Relaxed surfaces of PtRu2Sn6 (P-3m1)

Miller indices refer to the conventional cell with roughly a = 4.5 Å, c = 11.0 Å. A slab's termination, or an adsorbate's site, needn't be the most stable one. Unless it was free, the lattice is the bulk crystal's, which may come from another functional.

A (0001) slab (1 Pt, 2 Ru and 6 Sn atoms), relaxed in r2SCAN with the first 3 atoms held:
9
Lattice="4.5057 0 0 -2.2528 3.902 0 0 0 23.5736" pbc="T T F"
Sn 0 0 11.078
Ru 0 2.601 11.799
Sn 2.253 1.301 12.857
Sn 2.253 1.301 7.153
Pt 0 0 8.216
Sn 0 2.601 9.087
Sn 0 2.601 14.601
Ru 2.253 1.301 15.543
Sn 0 0 16.375

A (0001) slab (1 Pt, 2 Ru and 6 Sn atoms), relaxed in r2SCAN:
9
Lattice="4.5057 0 0 -2.2528 3.902 0 0 0 23.8081" pbc="T T F"
Sn 0 2.601 7.33
Ru 2.253 1.301 8.292
Sn 0 0 8.997
Sn 2.253 1.301 10.942
Pt 0 0 11.904
Sn 0 2.601 12.866
Sn 0 0 14.811
Ru 0 2.601 15.517
Sn 2.253 1.301 16.478

A (01-11) slab (3 Pt, 6 Ru and 18 Sn atoms), relaxed in r2SCAN:
27
Lattice="4.5057 0 0 -2.2528 11.7806 0 0 0 23.7146" pbc="T T F"
Sn 0 2.752 7.287
Sn 0 10.44 7.258
Sn 2.253 6.527 7.422
Pt 0.001 0.02 8.177
Ru 2.254 3.926 8.271
Ru 0.001 7.903 8.296
Sn 2.254 1.338 9.026
Sn 0.001 5.287 9.101
Sn 2.254 9.15 9.099
Sn 2.254 4.002 10.924
Sn 2.252 11.754 10.943
Sn -0.001 7.784 10.985
Ru 2.251 9.2 11.824
Pt 2.253 1.292 11.857
Ru 0.002 5.166 11.891
Sn 2.254 6.581 12.73
Sn 0.001 2.612 12.771
Sn -0.001 10.363 12.791
Sn -0.001 5.216 14.615
Sn 2.252 9.079 14.614
Sn 2.252 1.247 14.689
Ru 2.252 6.463 15.419
Ru -0.001 10.44 15.443
Pt -0.001 2.564 15.538
Sn 0 7.839 16.292
Sn 2.253 11.613 16.428
Sn 2.252 3.926 16.457

A (01-12) slab (4 Pt, 8 Ru and 24 Sn atoms), relaxed in r2SCAN with the first 14 atoms held:
36
Lattice="4.5057 0 0 0 13.5816 0 0 0 27.1428" pbc="T T F"
Sn 2.253 1.527 11.437
Sn 0 8.245 11.489
Ru 2.253 9.858 11.945
Sn 2.253 4.628 12.439
Sn 0 11.196 12.595
Ru 0 5.965 13.089
Sn 2.253 7.579 13.546
Sn 0 0.715 13.597
Pt 2.253 2.242 14.114
Sn 0 3.77 14.631
Sn 2.253 10.487 14.682
Ru 0 12.101 15.139
Sn 0 6.87 15.632
Sn 2.253 13.438 15.789
Sn 0 9.804 7.317
Pt 2.253 11.336 7.936
Sn 0 12.919 8.185
Sn 2.253 6.023 8.39
Ru 0 7.568 8.856
Sn 0 2.405 9.156
Sn 2.253 8.99 9.395
Ru 2.253 3.723 9.893
Sn 0 5.297 10.384
Sn 2.253 12.097 10.46
Pt 0 0.019 10.937
Ru 2.253 8.222 16.279
Sn 0 9.814 16.735
Sn 2.253 2.979 16.797
Pt 0 4.501 17.306
Sn 2.253 5.977 17.811
Sn 0 12.779 17.824
Ru 2.253 0.759 18.28
Sn 2.253 9.178 18.824
Sn 0 2.13 18.912
Ru 0 10.571 19.297
Sn 2.253 12.131 19.832

A (10-10) slab (6 Pt, 12 Ru and 36 Sn atoms), relaxed in r2SCAN:
54
Lattice="9.0113 0 0 0 11.1156 0 0 0 26.126" pbc="T T F"
Sn 9.009 3.302 7.279
Sn 4.513 3.103 7.362
Pt 4.519 0.474 7.589
Sn 2.098 1.017 8.459
Sn 6.929 1.008 8.491
Ru 6.792 3.742 8.586
Ru 2.225 3.752 8.57
Sn 2.283 6.455 8.641
Sn 6.732 6.446 8.651
Sn 9.01 10.117 9.496
Sn 4.509 10.074 9.713
Sn 4.505 4.72 9.898
Sn 0.005 4.762 9.921
Ru 0.001 7.458 9.92
Ru 4.509 7.425 9.985
Sn 2.255 2.825 11.069
Sn 6.756 2.823 11.088
Pt 2.233 11.067 11.058
Pt 6.772 11.066 11.096
Sn 2.226 8.295 11.156
Sn 6.789 8.29 11.154
Sn 0.008 0.919 12.338
Sn 4.495 0.905 12.329
Ru 0.002 3.627 12.402
Ru 4.502 3.607 12.407
Sn 0.003 6.441 12.471
Sn 4.503 6.413 12.485
Sn 6.761 4.702 13.641
Sn 2.25 4.674 13.655
Ru 2.251 7.488 13.724
Ru 6.762 7.508 13.719
Sn 2.245 10.197 13.788
Sn 6.77 10.211 13.797
Pt 4.492 0.05 15.03
Sn 0.027 2.82 14.97
Sn 4.475 2.826 14.972
Sn 4.508 8.293 15.038
Pt 0.02 0.049 15.068
Sn 9.009 8.29 15.057
Ru 6.755 3.691 16.141
Ru 2.251 3.658 16.206
Sn 2.248 6.353 16.205
Sn 6.759 6.395 16.228
Sn 6.756 1.041 16.413
Sn 2.254 0.998 16.631
Sn 4.532 4.67 17.475
Sn 8.981 4.661 17.485
Ru 4.472 7.373 17.54
Ru 0.027 7.364 17.556
Sn 4.335 10.108 17.635
Sn 0.155 10.099 17.667
Pt 6.745 10.642 18.537
Sn 2.255 7.814 18.847
Sn 6.751 8.012 18.764
